Crystal record: TiMn2Se6 (P-3m1)

This crystal was derived from TiMn2S6 (P-3m1; itself a constructed crystal) by replacing S by Se.

rev-vdW-DF2: plane-wave DFT (VASP), gave the structure
HSE06: hybrid DFT (VASP), at the rev-vdW-DF2 geometry
mBEEF: meta-GGA DFT (VASP), at the rev-vdW-DF2 geometry

Computing times, on virtual CPUs of a shared Intel Xeon server
Method | k-points | One run
rev-vdW-DF2 (VASP) | 12×12×2 | not given
mBEEF (VASP) | 12×12×2 | not given
HSE06 (VASP) | 12×12×2 | not given
PBEsol+DMFT (w2dynamics) | 12×12×2 | 13 min on 8 CPUs
One run is the wall time to compute the 9-atom cell from scratch, at fixed geometry with those k-points, plus any analysis of its bands, orbitals and charges, which differs between methods. HSE06 (VASP) takes its exact exchange from every second k-point along each axis. DMFT's k-points and times are for primitive cells, which can have fewer atoms, and one run covers its bands and all the iterations of its loop.

The formation energy's elemental references include antiferromagnetic fcc Mn. The anisotropy is the energy with the spins across an axis, as a mean over such directions, less that with them along it. Here that axis is the crystal's main axis of symmetry. It is the spin-orbit part alone, with no dipolar or shape energy, for a perfectly ordered crystal at 0 K, from the magnetic force theorem on a finer k-mesh than the one listed (in the first method, 21×21×4). In tests on 17 metals, PBEsol gave the measured sign for 16, but came within a factor of two for only 10. A semiconductor whose gap it closes can get the wrong sign, as MnTe did. HSE06 tends to make a metal's bands too wide and its moments too large, so a GGA is often nearer to measurement. mBEEF is a meta-GGA that was fitted to molecules, solids and adsorption together. The spins were started parallel, and another order may lie lower.

Property | Method and value
Formation energy (eV/atom) | rev-vdW-DF2 gives −0.688
Spin moment per atom (μB) | rev-vdW-DF2 gives 0.61, HSE06 gives 0.67, mBEEF gives 0.67
Volume per atom (Å³) | rev-vdW-DF2 gives 20.40
Magnetocrystalline anisotropy (positive for an easy axis), in meV/atom | rev-vdW-DF2 gives 0.185

It has no band gap in rev-vdW-DF2, and the states at the Fermi level are mainly Mn d and Se p. It has none in HSE06 either. Dynamical mean-field theory (PBEsol+DMFT in w2dynamics; U = 6 eV and J = 0.76 eV on Mn d; U = 3.7 eV and J = 0.57 eV on Ti d; a static U of 3 eV on Se p) describes the paramagnet at 600 K. Such results depend on U and J, and some true Mott insulators stay metals. The paramagnet is a metal whose carriers scatter strongly off the large moments of Mn, so no mass enhancement is given. It has unscreened d moments of up to 3.0 μB.

Trigonal, P-3m1 (No. 164), with a = 3.499 Å, c = 17.316 Å
Se 2d (1/3, 2/3, 0.0899), 2d (1/3, 2/3, 0.4184), 2d (2/3, 1/3, 0.2556)
Ti 1a (0, 0, 0)
Mn 2c (0, 0, 0.3371)